Relaxed structures from a DFT study of an O vacancy near the interface of Al2O3 on GaN(0001)

They can include metastable forms and reference structures, such as a clean host or a free molecule. Learned potentials proposed many of the starting structures, and made any amorphous part.

A reaction's end (Al52Ga75H6N75O78, charge +2), relaxed in r2SCAN:
286
Lattice="11.4785 0 0 -0.4415 11.47 0 -0.3313 -0.3754 23.6772" pbc="T T T"
N 7.857 5.497 0.037
N 0.798 10.089 0.043
N 8.736 2.458 0.116
N 2.524 4.007 0.092
N 10.955 4.785 0.138
N 6.536 0.172 0.24
N 0.335 1.69 0.198
N 4.751 6.264 0.17
N 6.96 8.556 0.159
N 3.903 9.362 0.201
N 1.683 7.061 0.261
N 10.046 7.833 0.294
N 9.156 10.892 0.291
Ga 5.159 1.487 0.679
Ga 2.156 2.194 0.709
Ga 7.352 3.738 0.68
Ga 10.47 3.006 0.778
Ga 4.313 4.468 0.758
Ga 1.224 5.244 0.815
Ga 9.571 6.005 0.806
Ga 6.554 6.752 0.779
Ga 3.48 7.57 0.827
Ga 0.342 8.358 0.839
Ga 5.667 9.83 0.838
Ga 2.545 10.628 0.755
Ga 10.966 11.339 0.804
Ga 8.297 0.732 0.856
Ga 8.683 9.086 0.888
N 5.177 1.447 2.671
N 2.103 2.203 2.681
N 10.49 2.972 2.729
N 7.386 3.731 2.683
N 4.3 4.493 2.724
N 6.52 6.788 2.742
N 2.534 10.624 2.721
N 10.944 11.377 2.747
N 8.277 0.694 2.784
N 1.219 5.265 2.757
N 9.598 6.016 2.757
N 3.429 7.563 2.768
N 0.345 8.331 2.776
N 8.712 9.093 2.813
N 5.638 9.857 2.776
Ga 3.424 0.94 3.344
Ga 5.632 3.217 3.339
Ga 6.498 0.19 3.37
Ga 0.343 1.7 3.36
Ga 8.714 2.486 3.375
Ga 2.541 3.976 3.362
Ga 10.927 4.75 3.384
Ga 7.829 5.499 3.366
Ga 4.753 6.274 3.366
Ga 1.663 7.046 3.397
Ga 10.045 7.804 3.387
Ga 6.947 8.57 3.409
Ga 3.86 9.358 3.379
Ga 0.784 10.115 3.399
Ga 9.167 10.887 3.399
N 6.499 0.186 5.325
N 3.41 0.939 5.311
N 0.33 1.694 5.323
N 8.718 2.47 5.339
N 5.627 3.224 5.309
N 2.528 3.982 5.328
N 10.919 4.748 5.342
N 7.828 5.515 5.327
N 4.741 6.291 5.333
N 10.037 7.806 5.342
N 3.85 9.356 5.344
N 0.764 10.108 5.346
N 1.647 7.043 5.357
N 6.947 8.588 5.359
N 9.161 10.882 5.353
Ga 4.3 4.496 5.928
Ga 11.367 -0.084 5.983
Ga 8.267 0.681 5.968
Ga 5.171 1.448 5.953
Ga 2.086 2.199 5.969
Ga 10.487 2.962 5.972
Ga 7.387 3.737 5.962
Ga 1.201 5.25 5.967
Ga 9.591 6.023 5.964
Ga 6.515 6.797 5.953
Ga 3.413 7.566 5.954
Ga 0.315 8.326 5.967
Ga 8.726 9.093 5.973
Ga 5.624 9.877 5.956
Ga 2.52 10.636 5.961
N -0.106 -0.1 7.944
N 8.26 0.667 7.933
N 5.153 1.452 7.914
N 2.074 2.2 7.942
N 10.49 2.95 7.94
N 7.386 3.739 7.928
N 4.297 4.51 7.892
N 1.182 5.243 7.947
N 9.58 6.019 7.925
N 6.517 6.819 7.915
N 3.395 7.574 7.946
N 0.302 8.319 7.927
N 8.733 9.091 7.932
N 5.617 9.895 7.917
N 2.499 10.64 7.922
Ga 8.716 2.447 8.541
Ga 5.612 3.227 8.522
Ga 2.545 3.979 8.528
Ga 4.76 6.289 8.47
Ga 1.597 7.038 8.503
Ga 6.954 8.624 8.522
Ga 3.847 9.404 8.487
Ga 6.485 0.213 8.583
Ga 3.401 0.938 8.575
Ga 0.317 1.664 8.604
Ga 10.872 4.74 8.573
Ga 7.82 5.529 8.562
Ga 10.027 7.789 8.579
Ga 0.754 10.084 8.595
Ga 9.165 10.879 8.577
N 8.72 2.446 10.486
N 5.6 3.254 10.475
N 2.58 3.983 10.496
N 7.772 5.542 10.54
N 4.743 6.344 10.464
N 1.615 7.014 10.524
N 10.029 7.75 10.541
N 6.954 8.675 10.465
N 3.825 9.399 10.465
N 9.181 10.886 10.53
N 6.434 0.262 10.565
N 3.376 0.927 10.552
N 0.311 1.624 10.6
N 10.846 4.739 10.562
N 0.768 10.011 10.566
Ga 3.384 7.604 10.706
Ga 7.385 3.716 11.036
Ga 1.189 5.196 11.005
Ga 2.074 2.212 11.143
Ga 10.46 2.919 11.135
Ga 4.339 4.56 11.083
Ga 6.494 6.891 11.098
Ga 8.746 9.114 11.099
Ga 5.606 9.921 11.089
Ga 8.256 0.67 11.196
Ga 5.083 1.541 11.21
Ga 0.284 8.24 11.249
Ga 2.488 10.62 11.184
Ga 9.509 6.016 11.274
Ga -0.545 11.268 11.284
H 8.298 0.6 12.731
O 1.157 5.006 12.844
O 7.357 3.316 12.867
O 4.878 4.851 12.89
O 6.538 7.439 12.867
O 9.06 8.952 12.929
O 5.226 9.927 12.903
O 1.845 2.404 12.979
H 3.119 7.718 13.015
H 3.108 8.471 12.971
O 4.619 2.109 13.06
O 10.445 2.979 13.081
O 9.009 6.112 13.141
O -0.27 10.687 13.078
O 2.535 10.75 13.076
O 0.225 7.819 13.156
Al 5.731 3.358 13.716
Al 8.158 7.651 13.68
Al 0.585 3.537 13.784
Al 8.799 2.883 13.873
Al 0.84 6.346 13.947
Al 5.471 8.48 13.978
Al 4.09 10.9 14.028
Al 10.563 9.178 14.075
Al 3.028 2.355 14.328
Al 4.119 5.602 14.305
Al 1.107 11.1 14.264
O 2.49 6.255 14.719
O 8.701 1.332 14.761
O -0.264 5.186 14.827
Al 9.352 5.72 14.927
O 7.02 8.636 14.912
O 5.629 0.447 14.97
O 4.153 3.908 15.019
O 5.077 6.903 14.977
O 4.267 9.408 15.032
O 3.2 0.696 15.111
O 9.643 7.618 15.099
O 0.487 0.775 15.164
O 6.619 2.979 15.244
O 8.954 4.011 15.167
O 0.718 9.597 15.207
O 9.481 10.252 15.226
O 1.535 3.096 15.286
Al 10.207 0.508 15.373
Al 7.086 1.161 15.596
O 7.504 5.932 15.643
Al 8.036 9.644 16.006
Al 6.548 7.315 16.195
Al 7.467 4.211 16.307
Al 4.584 0.84 16.493
Al 2.412 6.542 16.507
Al 0.728 2.009 16.6
Al -0.141 5.099 16.64
O 7.304 11.092 16.584
Al 4.079 9.168 16.74
O 10.404 1.491 16.809
Al 4.368 3.997 16.812
O 0.718 6.59 16.793
O 2.592 8.245 16.848
O 9.728 5.813 16.927
Al 0.964 9.096 16.882
Al 9.647 7.594 17.06
O 7.988 8.247 17.111
O 6.201 1.439 17.2
O 3.854 2.37 17.213
O 5.949 4.554 17.406
O 3.226 5.262 17.396
O 5.331 8.018 17.356
O 10.752 8.933 17.428
O 0.116 3.588 17.46
O 4.019 10.781 17.472
O 8.534 3.813 17.763
Al 9.59 2.451 18.01
Al 7.183 0.37 18.101
O 1.589 1.401 18.093
O 1.553 9.863 18.456
Al 9.073 5.349 18.703
O 8.538 1.196 18.75
Al 3.288 2.304 18.918
O 9.71 7.202 18.974
Al 5.079 7.677 19.095
Al 10.296 9.35 19.118
Al 1.563 -0.012 19.202
O 2.162 3.688 19.321
Al 5.902 4.642 19.261
O 5.934 10.806 19.268
O -0.607 11.058 19.294
Al 0.345 3.498 19.37
O 10.744 4.974 19.388
Al 2.929 5.334 19.4
O 4.645 6.013 19.428
O 1.673 6.656 19.423
O 3.756 8.833 19.387
O 8.699 10.136 19.353
Al 4.123 10.673 19.396
O 10.609 2.22 19.47
O 3.416 0.609 19.601
O 4.8 3.261 19.638
Al 1.947 8.462 19.642
Al 9.895 0.532 19.697
O 7.56 5.204 19.713
Al -0.193 6.674 19.818
O 6.515 8.101 19.939
Al 7.138 9.69 19.882
O 0.115 8.51 20.067
O 1.594 -0.28 21.133
O 6.736 2.092 21.33
O 0.551 3.648 21.297
O 3.041 5.144 21.307
O 3.985 10.621 21.334
O 9.34 0.643 21.417
O 5.806 4.769 21.495
O 10.774 6.31 21.544
O 2.048 8.652 21.461
O 3.409 2.291 21.565
Al 5.234 2.927 21.556
O 8.977 3.856 21.582
O 7.257 9.761 21.646
Al 3.168 0.463 21.694
Al 7.615 5.133 21.662
O 8.024 6.925 21.73
O 4.83 7.647 21.731
O 10.038 9.269 21.74
Al 0.485 9.598 21.777
Al 8.346 2.138 21.908
Al 2.24 3.646 21.886
Al 10.618 4.514 21.941
Al 6.637 8.075 21.902
Al 4.48 5.898 21.988
Al 3.665 9.005 22.031
Al 9.632 7.53 22.147
Al 8.778 10.487 22.152
H 6.241 -0.235 22.896
H -0.02 1.293 22.854
H 1.352 6.709 22.917
N 5.261 2.867 23.65
N 3.091 0.511 23.661

A reaction's end (Al52Ga75H6N75O78, charge +2), relaxed in HSE06:
286
Lattice="11.4785 0 0 -0.4415 11.47 0 -0.3313 -0.3754 23.6772" pbc="T T T"
N 7.859 5.504 0.038
N 0.797 10.093 0.036
N 8.739 2.462 0.119
N 2.525 4.011 0.096
N 10.955 4.793 0.139
N 6.539 0.177 0.239
N 0.338 1.693 0.201
N 4.75 6.273 0.161
N 6.958 8.56 0.153
N 3.901 9.368 0.196
N 1.683 7.066 0.258
N 10.045 7.838 0.291
N 9.158 10.892 0.291
Ga 5.162 1.49 0.68
Ga 2.158 2.199 0.714
Ga 7.356 3.744 0.679
Ga 10.475 3.012 0.777
Ga 4.314 4.478 0.757
Ga 1.224 5.25 0.817
Ga 9.574 6.011 0.809
Ga 6.554 6.756 0.774
Ga 3.479 7.573 0.824
Ga 0.342 8.362 0.836
Ga 5.668 9.834 0.834
Ga 2.543 10.634 0.752
Ga 10.969 11.342 0.804
Ga 8.301 0.735 0.857
Ga 8.683 9.087 0.887
N 5.185 1.448 2.668
N 2.115 2.205 2.681
N 10.503 2.976 2.727
N 7.395 3.733 2.679
N 4.309 4.495 2.717
N 6.529 6.789 2.732
N 2.541 10.626 2.713
N 10.956 11.377 2.744
N 8.289 0.695 2.783
N 1.229 5.266 2.755
N 9.61 6.018 2.757
N 3.437 7.564 2.759
N 0.354 8.334 2.771
N 8.722 9.092 2.808
N 5.647 9.857 2.768
Ga 3.434 0.939 3.345
Ga 5.64 3.22 3.335
Ga 6.507 0.188 3.365
Ga 0.355 1.7 3.358
Ga 8.727 2.489 3.368
Ga 2.551 3.98 3.364
Ga 10.941 4.753 3.386
Ga 7.838 5.503 3.361
Ga 4.763 6.276 3.361
Ga 1.673 7.048 3.396
Ga 10.058 7.806 3.387
Ga 6.956 8.569 3.403
Ga 3.867 9.358 3.371
Ga 0.797 10.114 3.402
Ga 9.181 10.884 3.393
N 6.516 0.178 5.318
N 3.426 0.933 5.309
N 0.351 1.691 5.318
N 8.742 2.47 5.328
N 5.642 3.223 5.303
N 2.543 3.983 5.328
N 10.944 4.749 5.343
N 7.846 5.517 5.319
N 4.757 6.287 5.319
N 1.665 7.041 5.348
N 10.062 7.806 5.34
N 6.964 8.582 5.349
N 3.863 9.352 5.325
N 0.786 10.104 5.349
N 9.188 10.876 5.343
Ga 8.291 0.677 5.94
Ga 5.188 1.444 5.943
Ga 7.407 3.736 5.943
Ga 4.316 4.5 5.929
Ga 6.526 6.793 5.949
Ga 3.432 7.564 5.95
Ga 5.631 9.863 5.945
Ga 11.393 -0.085 5.981
Ga 2.106 2.199 5.965
Ga 10.514 2.962 5.967
Ga 1.225 5.259 5.981
Ga 9.611 6.022 5.955
Ga 0.343 8.319 5.978
Ga 8.743 9.087 5.962
Ga 2.546 10.625 5.97
N -0.072 -0.097 7.945
N 8.297 0.66 7.896
N 5.18 1.441 7.905
N 2.102 2.197 7.935
N 10.53 2.948 7.936
N 7.417 3.734 7.905
N 4.316 4.509 7.89
N 9.607 6.016 7.913
N 6.529 6.809 7.907
N 3.424 7.568 7.91
N 0.344 8.309 7.94
N 8.757 9.082 7.92
N 5.624 9.867 7.897
N 2.535 10.623 7.931
N 1.219 5.256 7.964
Ga 6.525 0.176 8.518
Ga 8.749 2.439 8.501
Ga 5.639 3.227 8.484
Ga 2.567 3.974 8.534
Ga 7.842 5.529 8.532
Ga 4.758 6.3 8.498
Ga 6.97 8.614 8.502
Ga 3.862 9.354 8.537
Ga 9.194 10.872 8.546
Ga 3.419 0.928 8.564
Ga 0.359 1.665 8.611
Ga 10.906 4.747 8.563
Ga 1.673 7.053 8.561
Ga 10.061 7.784 8.565
Ga 0.788 10.078 8.592
N 8.763 2.437 10.442
N 5.645 3.237 10.443
N 6.97 8.666 10.446
N 6.514 0.204 10.474
N 3.406 0.932 10.545
N 2.6 3.975 10.51
N 7.804 5.536 10.508
N 4.761 6.319 10.455
N 10.058 7.751 10.53
N 3.842 9.362 10.495
N 9.215 10.874 10.499
N 0.367 1.63 10.634
N 10.875 4.745 10.553
N 1.687 7.03 10.557
N 0.797 10.016 10.57
Ga 5.189 1.47 11.042
Ga 7.434 3.71 10.977
Ga 4.376 4.541 11.044
Ga 1.222 5.221 10.995
Ga 6.506 6.876 11.043
Ga 8.298 0.66 11.141
Ga 10.491 2.924 11.099
Ga 3.46 7.58 11.115
Ga 8.759 9.105 11.057
Ga 5.613 9.91 11.088
Ga 2.128 2.224 11.22
Ga 0.323 8.234 11.222
Ga 2.525 10.613 11.18
Ga -0.525 11.264 11.248
Ga 9.526 6.021 11.25
H 8.336 0.629 12.685
O 7.429 3.303 12.811
O 1.122 5.062 12.839
O 6.501 7.45 12.815
H 3.696 7.555 12.759
O 5.035 1.65 12.948
O 4.826 4.607 12.922
O 9.007 8.951 12.899
O 5.182 10.039 12.918
O 1.921 2.55 13.091
O 10.446 2.985 13.055
O 8.967 6.13 13.111
O -0.321 10.679 13.063
O 2.509 10.929 13.086
O 0.2 7.861 13.159
Al 5.812 3.168 13.575
Al 8.094 7.656 13.641
Al 4.595 -0.02 13.759
Al 8.82 2.863 13.846
Al 0.501 3.635 13.772
Al 5.356 8.462 13.847
Al 0.817 6.393 13.942
Al 10.489 9.155 14.018
Al 4.065 5.582 14.244
Al 1.036 11.091 14.197
O 8.699 1.326 14.75
Al 2.771 2.555 14.666
O 2.442 6.276 14.747
H 3.163 8.989 14.723
O -0.331 5.225 14.784
Al 9.285 5.731 14.894
O 5.045 6.871 14.927
O 6.9 8.664 14.875
O 4.029 9.313 15.01
O 5.682 0.265 15.103
O 3.325 0.943 15.118
O 3.938 3.937 15.095
O 8.916 4.002 15.139
O 9.59 7.627 15.069
O 0.482 0.765 15.179
O 6.546 2.939 15.193
O 0.776 9.627 15.204
O 9.452 10.224 15.193
Al 10.18 0.471 15.374
O 1.261 3.187 15.401
Al 7.101 1.128 15.614
O 7.46 5.922 15.595
Al 7.981 9.63 15.962
Al 6.483 7.306 16.119
Al 7.428 4.197 16.275
Al 4.609 0.865 16.509
Al 2.349 6.501 16.538
Al -0.222 5.023 16.599
O 7.366 11.106 16.612
Al 0.597 1.965 16.673
O 10.342 1.4 16.845
Al 4.34 4.024 16.846
Al 4.007 9.155 16.831
O 9.673 5.808 16.899
O 0.678 6.456 16.857
O 2.51 8.224 16.861
Al 0.935 9.168 16.89
Al 9.611 7.59 17.034
O 7.943 8.231 17.052
O 6.227 1.455 17.209
O 3.853 2.393 17.267
O 5.29 8.007 17.324
O 5.934 4.557 17.396
O 10.734 8.929 17.403
O -0.089 3.529 17.511
O 3.215 5.28 17.451
O 3.993 10.793 17.47
O 8.501 3.804 17.74
Al 9.61 2.479 18.027
Al 7.209 0.386 18.115
O 1.543 1.399 18.095
O 1.538 9.89 18.456
Al 9.046 5.347 18.681
O 8.531 1.232 18.789
O 9.693 7.209 18.941
Al 3.293 2.334 18.966
Al 5.074 7.678 19.082
Al 10.272 9.345 19.104
Al 1.538 0.004 19.219
O 2.122 3.696 19.314
Al 5.897 4.652 19.264
O 3.741 8.844 19.317
O 8.68 10.138 19.343
O 5.922 10.819 19.257
O -0.627 11.048 19.302
Al 0.306 3.507 19.416
O 10.702 4.978 19.41
Al 2.914 5.341 19.408
O 4.643 6.022 19.44
O 1.662 6.664 19.439
Al 4.109 10.691 19.395
O 10.604 2.204 19.515
O 3.395 0.624 19.6
Al 1.926 8.467 19.629
Al 9.88 0.532 19.708
O 4.788 3.287 19.658
O 7.551 5.204 19.709
Al -0.215 6.678 19.798
O 6.498 8.119 19.927
Al 7.121 9.706 19.884
O 0.098 8.511 20.046
O 1.58 -0.266 21.134
O 6.731 2.113 21.34
O 0.543 3.674 21.311
O 3.04 5.144 21.305
O 3.967 10.621 21.313
O 9.322 0.638 21.426
O 2.041 8.673 21.437
O 5.806 4.784 21.502
O 10.762 6.327 21.535
O 3.396 2.299 21.552
Al 5.234 2.947 21.579
O 8.97 3.865 21.591
O 7.251 9.764 21.643
Al 3.157 0.47 21.694
Al 7.612 5.138 21.668
O 8.014 6.933 21.723
O 4.817 7.662 21.718
O 10.034 9.273 21.735
Al 0.475 9.609 21.772
Al 8.341 2.145 21.912
Al 2.234 3.657 21.896
Al 10.605 4.536 21.946
Al 6.629 8.08 21.901
Al 4.478 5.909 21.979
Al 3.651 9.014 22.032
Al 9.623 7.536 22.146
Al 8.772 10.485 22.155
H 6.248 -0.229 22.898
H -0.016 1.296 22.86
H 1.347 6.71 22.917
N 3.094 0.517 23.656
N 5.259 2.874 23.651

A reaction's end (Al52Ga75H6N75O78, charge +2), relaxed in HSE06:
286
Lattice="11.4785 0 0 -0.4415 11.47 0 -0.3313 -0.3754 23.6772" pbc="T T T"
N 7.857 5.498 0.04
N 0.798 10.091 0.047
N 8.737 2.458 0.122
N 2.525 4.008 0.09
N 10.957 4.785 0.138
N 6.536 0.173 0.244
N 0.335 1.691 0.203
N 4.75 6.267 0.171
N 6.959 8.558 0.159
N 3.902 9.363 0.198
N 1.683 7.063 0.265
N 10.046 7.835 0.292
N 9.158 10.893 0.288
Ga 5.159 1.488 0.68
Ga 2.156 2.196 0.709
Ga 7.352 3.74 0.68
Ga 10.471 3.008 0.78
Ga 4.312 4.471 0.756
Ga 1.225 5.245 0.814
Ga 9.573 6.007 0.803
Ga 6.554 6.753 0.777
Ga 3.479 7.572 0.827
Ga 0.341 8.359 0.84
Ga 5.665 9.831 0.837
Ga 2.546 10.629 0.754
Ga 10.966 11.341 0.806
Ga 8.297 0.731 0.857
Ga 8.683 9.088 0.884
N 5.176 1.448 2.672
N 2.104 2.205 2.681
N 10.49 2.974 2.731
N 7.385 3.733 2.683
N 4.3 4.495 2.723
N 6.52 6.79 2.741
N 2.534 10.625 2.72
N 10.943 11.378 2.748
N 8.278 0.695 2.785
N 1.219 5.266 2.757
N 9.599 6.018 2.755
N 3.429 7.565 2.768
N 0.344 8.332 2.777
N 8.712 9.095 2.809
N 5.637 9.858 2.776
Ga 3.424 0.941 3.343
Ga 5.631 3.219 3.337
Ga 6.498 0.191 3.369
Ga 0.343 1.701 3.359
Ga 8.713 2.487 3.374
Ga 2.541 3.978 3.361
Ga 10.927 4.753 3.383
Ga 7.829 5.501 3.363
Ga 4.753 6.276 3.365
Ga 1.663 7.047 3.397
Ga 10.044 7.805 3.385
Ga 6.947 8.571 3.406
Ga 3.86 9.359 3.379
Ga 0.784 10.116 3.398
Ga 9.167 10.887 3.398
N 6.499 0.186 5.324
N 3.41 0.94 5.31
N 0.33 1.695 5.323
N 8.717 2.471 5.338
N 5.626 3.225 5.307
N 2.527 3.983 5.327
N 10.919 4.75 5.34
N 7.828 5.517 5.324
N 4.74 6.292 5.333
N 10.037 7.807 5.34
N 3.849 9.356 5.344
N 0.764 10.11 5.345
N 1.647 7.044 5.357
N 6.947 8.589 5.356
N 9.161 10.883 5.352
Ga 4.3 4.497 5.926
Ga 6.516 6.799 5.95
Ga 11.367 -0.082 5.981
Ga 8.266 0.682 5.965
Ga 5.171 1.449 5.951
Ga 2.086 2.2 5.967
Ga 10.487 2.964 5.969
Ga 7.387 3.739 5.958
Ga 1.2 5.251 5.964
Ga 9.59 6.024 5.962
Ga 3.413 7.567 5.953
Ga 0.315 8.327 5.964
Ga 8.725 9.094 5.971
Ga 5.624 9.878 5.953
Ga 2.52 10.637 5.959
N -0.107 -0.098 7.942
N 8.259 0.669 7.931
N 5.153 1.453 7.913
N 2.073 2.201 7.94
N 10.49 2.951 7.936
N 7.385 3.742 7.924
N 4.296 4.51 7.889
N 1.182 5.244 7.944
N 9.58 6.02 7.923
N 6.517 6.82 7.912
N 3.395 7.575 7.949
N 0.301 8.321 7.924
N 8.732 9.092 7.93
N 5.616 9.896 7.916
N 2.498 10.641 7.92
Ga 8.716 2.45 8.534
Ga 5.612 3.228 8.518
Ga 2.544 3.981 8.525
Ga 4.762 6.287 8.467
Ga 1.595 7.038 8.499
Ga 6.953 8.624 8.52
Ga 3.847 9.407 8.484
Ga 6.485 0.213 8.581
Ga 3.4 0.939 8.572
Ga 0.316 1.666 8.601
Ga 10.872 4.741 8.569
Ga 7.82 5.531 8.559
Ga 10.026 7.79 8.575
Ga 0.754 10.085 8.592
Ga 9.164 10.88 8.572
N 3.375 0.928 10.548
N 8.72 2.453 10.477
N 5.599 3.255 10.471
N 2.579 3.987 10.492
N 7.771 5.543 10.536
N 4.744 6.343 10.46
N 1.615 7.014 10.518
N 10.029 7.752 10.537
N 6.953 8.677 10.463
N 3.821 9.398 10.464
N 9.181 10.886 10.526
N 6.433 0.261 10.564
N 0.31 1.625 10.597
N 10.846 4.741 10.558
N 0.769 10.01 10.564
Ga 3.384 7.6 10.69
Ga 7.383 3.718 11.032
Ga 1.187 5.198 11.004
Ga 2.074 2.215 11.139
Ga 10.459 2.922 11.132
Ga 4.34 4.56 11.08
Ga 6.494 6.894 11.095
Ga 8.746 9.113 11.095
Ga 5.602 9.92 11.088
Ga 8.258 0.677 11.181
Ga 5.082 1.543 11.203
Ga 0.285 8.239 11.246
Ga 2.488 10.622 11.186
Ga 9.507 6.019 11.269
Ga -0.545 11.266 11.277
H 8.312 0.63 12.723
O 1.149 5.007 12.841
O 7.354 3.316 12.861
O 4.872 4.843 12.891
O 6.542 7.444 12.864
H 3.25 8.431 12.865
O 9.063 8.948 12.925
O 5.211 9.917 12.901
O 1.85 2.413 12.973
O 4.621 2.108 13.054
O 10.443 2.981 13.076
O 9.011 6.117 13.139
H 3.102 7.721 13.073
O -0.269 10.68 13.072
O 2.532 10.764 13.079
O 0.229 7.814 13.152
Al 5.731 3.351 13.714
Al 8.161 7.651 13.678
Al 0.586 3.535 13.778
Al 8.795 2.882 13.87
Al 0.837 6.342 13.949
Al 5.473 8.478 13.979
Al 4.085 10.896 14.035
Al 10.563 9.175 14.071
Al 3.028 2.348 14.324
Al 4.127 5.596 14.308
Al 1.099 11.087 14.259
O 2.498 6.257 14.708
O 8.707 1.332 14.757
O -0.264 5.184 14.825
Al 9.349 5.723 14.926
O 7.023 8.633 14.909
O 5.632 0.443 14.965
O 4.158 3.906 15.024
O 5.081 6.902 14.974
O 4.276 9.407 15.038
O 3.212 0.701 15.116
O 9.636 7.619 15.098
O 0.492 0.767 15.163
O 6.625 2.976 15.238
O 8.948 4.016 15.158
O 0.711 9.588 15.207
O 9.486 10.253 15.219
O 1.532 3.088 15.278
Al 10.212 0.508 15.37
Al 7.09 1.155 15.587
O 7.504 5.933 15.654
Al 8.045 9.639 15.995
Al 6.55 7.319 16.192
Al 7.471 4.211 16.305
Al 4.592 0.838 16.49
Al 2.42 6.539 16.499
Al 0.734 2.009 16.597
Al -0.139 5.101 16.635
O 7.314 11.087 16.572
Al 4.081 9.166 16.743
O 10.415 1.499 16.798
Al 4.373 3.993 16.816
O 0.725 6.591 16.773
O 2.594 8.242 16.843
O 9.732 5.81 16.919
Al 0.96 9.076 16.876
Al 9.64 7.587 17.064
O 7.987 8.251 17.107
O 6.212 1.428 17.19
O 3.865 2.366 17.222
O 5.953 4.543 17.411
O 3.231 5.262 17.391
O 5.331 8.014 17.357
O 10.748 8.923 17.43
O 0.125 3.592 17.456
O 4.024 10.78 17.473
O 8.543 3.811 17.758
Al 9.598 2.45 18.002
Al 7.193 0.359 18.087
O 1.591 1.406 18.096
O 1.544 9.854 18.45
O 8.548 1.187 18.734
Al 9.077 5.341 18.703
Al 3.292 2.305 18.922
O 9.706 7.182 18.966
Al 5.077 7.679 19.097
Al 10.308 9.363 19.114
Al 1.569 -0.014 19.198
O 2.166 3.689 19.325
Al 5.903 4.641 19.264
O 5.942 10.803 19.262
O -0.603 11.066 19.294
Al 0.349 3.497 19.364
O 10.748 4.969 19.386
Al 2.931 5.334 19.401
O 4.646 6.014 19.427
O 1.671 6.656 19.421
O 3.752 8.834 19.384
O 8.709 10.132 19.365
Al 4.127 10.672 19.393
O 10.609 2.222 19.464
O 3.415 0.606 19.598
O 4.8 3.265 19.646
Al 1.942 8.462 19.64
Al 9.897 0.537 19.697
O 7.563 5.193 19.715
Al -0.199 6.67 19.814
O 6.508 8.108 19.944
Al 7.144 9.691 19.885
O 0.109 8.504 20.064
O 1.597 -0.284 21.129
O 6.739 2.108 21.34
O 0.553 3.651 21.295
O 3.045 5.143 21.306
O 3.983 10.62 21.329
O 9.337 0.646 21.415
O 5.807 4.775 21.498
O 10.767 6.308 21.54
O 2.044 8.653 21.456
O 3.41 2.288 21.563
Al 5.235 2.934 21.562
O 8.98 3.857 21.59
O 7.264 9.759 21.647
Al 3.168 0.461 21.692
Al 7.616 5.131 21.664
O 8.022 6.925 21.731
O 4.828 7.648 21.732
O 10.046 9.27 21.746
Al 0.487 9.6 21.78
Al 8.346 2.143 21.916
Al 2.243 3.646 21.881
Al 10.62 4.514 21.94
Al 6.637 8.075 21.904
Al 4.482 5.899 21.989
Al 3.661 9.005 22.026
Al 9.631 7.53 22.145
Al 8.783 10.487 22.148
H 6.241 -0.236 22.903
H -0.021 1.295 22.862
H 1.35 6.711 22.924
N 3.092 0.513 23.661
N 5.259 2.869 23.655
